Relaxed structures: P4/mmm TiAl(101) on R-3c Ga2O3(0001)

3 cells of TiAl(101) on 2 of Ga2O3(0001), with [10-1] along [1-210]; the film is strained by +2.6% and +1.0% in the plane and −0.6% along its normal. The learned potential PET-MAD placed the film on the substrate, for up to three pairs of terminations. DFT then relaxed up to 6 Å on each side of the interface, with the rest of the substrate held and the rest of the film rigid, and the same atoms of each slab alone.

The interface (15 Al, 32 Ga, 48 O and 15 Ti atoms), relaxed in r2SCAN+rVV10:
110
Lattice="4.9855 0 0 0 8.6351 0 0 0 40.96" pbc="T T F"
Ga 0 2.878 6.789
Ga 2.492 7.196 6.789
O 1.554 0.06 6.924
O 4.154 1.317 6.925
O 1.766 2.94 6.923
O 4.047 4.377 6.924
O 1.662 5.634 6.925
O 4.259 7.258 6.923
Ga 2.492 1.438 7.813
Ga 4.984 5.756 7.813
Ga 4.985 0 8.166
Ga 2.492 4.318 8.166
O 3.268 0.106 9.163
O 0.952 1.434 9.164
O 3.258 2.776 9.163
O 0.775 4.424 9.163
O 3.445 5.751 9.164
O 0.765 7.094 9.163
Ga 4.985 2.879 10.02
Ga 2.492 7.196 10.02
Ga 2.493 1.44 10.582
Ga 0 5.757 10.582
O 4.229 1.568 11.414
O 1.513 2.878 11.414
O 4.229 4.188 11.414
O 1.736 5.886 11.414
O 4.005 7.196 11.414
O 1.736 8.506 11.414
Ga 0 0 12.238
Ga 2.493 4.318 12.238
Ga 0 2.878 12.826
Ga 2.493 7.196 12.826
O 3.473 0 13.65
O 0.756 1.31 13.65
O 3.249 3.008 13.65
O 0.98 4.318 13.65
O 3.249 5.628 13.65
O 0.756 7.325 13.65
Ga 2.493 1.439 14.475
Ga 0 5.757 14.475
Ga 0 0 15.063
Ga 2.493 4.318 15.063
O 1.736 0.129 15.887
O 4.005 1.439 15.887
O 1.736 2.749 15.887
O 4.229 4.447 15.887
O 1.513 5.757 15.887
O 4.229 7.067 15.887
Ga 0 2.878 16.712
Ga 2.493 7.196 16.712
Ga 2.493 1.439 17.3
Ga 0 5.757 17.3
O 0.75 1.574 18.125
O 3.478 2.881 18.131
O 0.75 4.189 18.134
O 3.252 5.881 18.112
O 0.978 7.194 18.112
O 3.261 8.508 18.109
Ga 2.491 4.321 18.935
Ga 0.007 8.631 18.917
Ga 0.011 2.878 19.547
Ga 2.486 7.204 19.515
O 1.524 0.014 20.315
O 1.774 2.984 20.344
O 1.764 5.641 20.34
O 4.162 1.342 20.383
O 4.029 4.329 20.404
O 4.186 7.302 20.365
Ga 2.461 1.434 21.311
Ga 0.046 5.753 21.276
Ga 4.933 0.018 21.673
Ga 2.535 4.314 21.72
O 0.689 7.126 22.433
O 0.946 1.397 22.46
O 0.833 4.441 22.46
O 3.325 0.152 22.731
O 3.218 2.866 22.814
O 3.369 5.663 22.824
Ga 0.116 2.892 23.132
Ga 2.364 7.223 23.111
Ti 3.278 2.887 24.947
Ti 3.392 5.695 24.933
Ti 3.349 0.096 24.986
Al 0.783 1.46 25.241
Al 0.803 4.331 25.239
Al 0.842 7.23 25.232
Ti 1.693 0.034 27.421
Al 4.186 1.474 27.381
Ti 1.692 2.897 27.428
Al 4.191 4.324 27.372
Ti 1.699 5.769 27.404
Al 4.185 7.216 27.36
Ti 0.082 0.023 29.687
Al 2.575 1.462 29.687
Ti 0.082 2.901 29.687
Al 2.575 4.34 29.687
Ti 0.082 5.78 29.687
Al 2.575 7.219 29.687
Ti 3.453 0.02 31.957
Al 0.963 1.463 31.979
Ti 3.453 2.899 31.957
Al 0.963 4.341 31.979
Ti 3.453 5.777 31.957
Al 0.963 7.22 31.979
Ti 1.837 0.021 34.206
Ti 1.837 2.899 34.206
Ti 1.837 5.777 34.206
Al 4.354 1.458 34.322
Al 4.354 4.336 34.322
Al 4.354 7.215 34.322

The strained slab of P4/mmm TiAl(101) alone (15 Al and 15 Ti atoms), relaxed in r2SCAN+rVV10:
30
Lattice="4.9855 0 0 0 8.6351 0 0 0 22.4" pbc="T T F"
Al 0.787 1.479 6.566
Al 0.787 4.357 6.566
Al 0.787 7.236 6.567
Ti 3.304 0.041 6.678
Ti 3.304 2.918 6.676
Ti 3.303 5.795 6.678
Ti 1.701 0.041 8.914
Al 4.197 1.481 8.902
Ti 1.702 2.919 8.914
Al 4.197 4.358 8.902
Ti 1.701 5.798 8.914
Al 4.197 7.236 8.902
Ti 0.101 0.041 11.2
Al 2.594 1.481 11.2
Ti 0.101 2.92 11.2
Al 2.594 4.359 11.2
Ti 0.101 5.798 11.2
Al 2.594 7.237 11.2
Ti 3.472 0.039 13.47
Al 0.981 1.481 13.492
Ti 3.472 2.917 13.47
Al 0.981 4.36 13.492
Ti 3.472 5.795 13.47
Al 0.981 7.238 13.492
Ti 1.856 0.039 15.719
Ti 1.856 2.917 15.719
Ti 1.856 5.796 15.719
Al 4.373 1.476 15.834
Al 4.373 4.355 15.834
Al 4.373 7.233 15.834
